Relaxed structures: Al0.375Ga0.625As0.625Sb0.375/In0.125Ga0.875As0.625Sb0.375 on InP(001)

Each layer is strained to the substrate's lattice, and an alloy is one quasirandom cell.

A superlattice of the two layers (Al9As31Ga37In2Sb17), relaxed in r2SCAN:
96
Lattice="8.3226 0 0 0 8.3226 0 0 0 34.9646" pbc="T T T"
Al 8.317 8.307 0.483
Ga 4.156 0.107 0.636
Ga 8.26 4.19 0.594
Ga 4.241 4.084 0.704
Sb 6.285 0.001 2.141
As 6.292 4.171 2.101
Sb 2.03 0.002 2.156
Sb 2.05 4.157 2.166
Al 6.369 2.211 3.585
Al 6.261 6.124 3.636
Ga 1.944 2.08 3.728
Ga 2.074 6.24 3.749
Sb 4.188 2.11 5.086
As 4.203 6.199 5.055
As 8.288 6.21 5.11
As 8.267 2.12 5.163
Al 4.28 8.194 6.492
Al 8.206 8.309 6.468
Al 8.315 4.182 6.568
Ga 4.16 4.264 6.582
As 6.229 4.193 7.945
As 2.09 4.204 7.952
Sb 2.087 8.297 7.957
As 6.238 8.284 7.957
Ga 6.165 2.089 9.288
Ga 2.185 2.199 9.383
Ga 6.239 6.225 9.377
Ga 2.08 6.14 9.473
As 4.206 2.115 10.804
Sb 8.303 2.115 10.818
As 4.193 6.212 10.812
As 8.287 6.188 10.791
Al 8.313 8.181 12.198
Ga 4.167 8.321 12.158
Ga 4.271 4.168 12.253
Ga 8.206 4.272 12.322
Sb 2.085 4.198 13.749
As 6.231 4.211 13.793
Sb 2.086 8.274 13.766
Sb 6.231 8.286 13.776
Al 6.334 2.191 15.199
Ga 1.984 2.087 15.264
Al 6.22 6.145 15.346
Ga 2.112 6.22 15.402
Sb 4.16 2.108 16.72
As 8.307 2.106 16.689
As 8.318 6.209 16.722
As 4.173 6.2 16.787
Ga 8.311 0.008 18.055
Ga 0.009 4.144 18.136
Ga 4.165 8.241 18.168
Ga 4.142 4.228 18.265
As 2.043 8.313 19.485
As 6.272 8.311 19.47
As 2.037 4.161 19.606
As 6.275 4.156 19.555
Ga 2.069 2.027 20.944
Ga 6.252 2.033 20.889
Ga 1.968 6.283 20.92
Ga 6.336 6.27 20.861
As 4.196 1.98 22.291
As 8.289 1.982 22.301
As 8.281 6.34 22.34
Sb 4.184 6.318 22.355
Ga 8.234 0.015 23.797
In 8.247 4.152 23.795
Ga 4.265 0.113 23.892
In 4.256 4.03 23.912
Sb 2.057 0.049 25.347
As 6.281 0.043 25.341
Sb 2.05 4.124 25.541
As 6.291 4.129 25.53
Ga 6.249 6.288 26.773
Ga 6.34 2.042 26.883
Ga 2.085 6.301 26.937
Ga 1.957 2.029 27.059
Sb 4.187 2.048 28.437
Sb 4.204 6.276 28.441
Sb 8.287 6.274 28.434
As 8.271 2.048 28.45
Ga 8.292 4.06 29.887
Ga 8.298 0.101 29.956
Ga 4.18 4.153 29.981
Ga 4.177 0.01 30.054
As 2.048 4.128 31.291
As 6.265 4.128 31.337
As 2.047 0.036 31.37
As 6.269 0.037 31.387
Ga 1.98 6.212 32.657
Ga 6.332 6.232 32.662
Ga 2.073 2.116 32.776
Ga 6.248 2.095 32.785
Sb 4.161 6.233 34.142
As 8.312 6.217 34.108
As 4.169 2.114 34.172
As 8.317 2.114 34.162
